Relaxed crystal structures

LiZnPO4 (R3), relaxed in r2SCAN:
{"group": "R3", "cell": {"a": 13.653, "c": 9.089}, "sites": [["Li", "9b", 0.013, 0.2061, 0], ["Li", "9b", 0.1412, 0.6875, 0.1639], ["Zn", "9b", 0.0193, 0.213, 0.3324], ["Zn", "9b", 0.1393, 0.6814, 0.4967], ["P", "9b", 0.0124, 0.2103, 0.6667], ["P", "9b", 0.1365, 0.6799, 0.8315], ["O", "9b", 0.006, 0.3197, 0.6658], ["O", "9b", 0.0186, 0.6688, 0.8339], ["O", "9b", 0.0716, 0.2035, 0.807], ["O", "9b", 0.0765, 0.206, 0.5286], ["O", "9b", 0.1066, 0.214, 0.1644], ["O", "9b", 0.2011, 0.7409, 0.6907], ["O", "9b", 0.2042, 0.7445, 0.9691], ["O", "9b", 0.2183, 0.1098, 0.6646]]}

LiAlGeO4 (R3), relaxed in r2SCAN:
{"group": "R3", "cell": {"a": 13.776, "c": 9.181}, "sites": [["Li", "9b", 0.0201, 0.2092, 0], ["Li", "9b", 0.1439, 0.687, 0.1651], ["Al", "9b", 0.0184, 0.2142, 0.3308], ["Al", "9b", 0.1376, 0.6816, 0.4981], ["Ge", "9b", 0.0149, 0.2115, 0.6657], ["Ge", "9b", 0.137, 0.685, 0.8331], ["O", "9b", -0.0037, 0.3279, 0.6647], ["O", "9b", 0.0044, 0.6727, 0.8336], ["O", "9b", 0.0929, 0.2132, 0.816], ["O", "9b", 0.0748, 0.2048, 0.5001], ["O", "9b", 0.0982, 0.2146, 0.1816], ["O", "9b", 0.2036, 0.7412, 0.6656], ["O", "9b", 0.216, 0.764, 0.982], ["O", "9b", 0.2124, 0.1191, 0.6808]]}

LiBePO4 (Pna21), relaxed in r2SCAN:
{"group": "Pna2_1", "cell": {"a": 9.583, "b": 6.126, "c": 4.621}, "sites": [["Li", "4a", 0.0863, 0.7168, 0], ["Be", "4a", 0.3352, 0.4706, 0.0132], ["P", "4a", 0.0965, 0.214, 0.0141], ["O", "4a", 0.1073, 0.183, 0.3436], ["O", "4a", 0.3428, 0.5134, 0.36], ["O", "4a", 0.0597, 0.7625, 0.4324], ["O", "4a", 0.3268, 0.9244, 0.4283]]}

LiBePO4 (Pna21), relaxed in r2SCAN:
{"group": "Pna2_1", "cell": {"a": 9.355, "b": 6.332, "c": 4.685}, "sites": [["Li", "4a", 0.3625, 0.9721, 0], ["P", "4a", 0.3263, 0.473, 0.0099], ["Be", "4a", 0.0951, 0.2003, 0.0081], ["O", "4a", 0.1228, 0.1702, 0.3489], ["O", "4a", 0.3258, 0.5167, 0.3317], ["O", "4a", 0.0752, 0.7826, 0.4466], ["O", "4a", 0.3285, 0.9219, 0.4153]]}
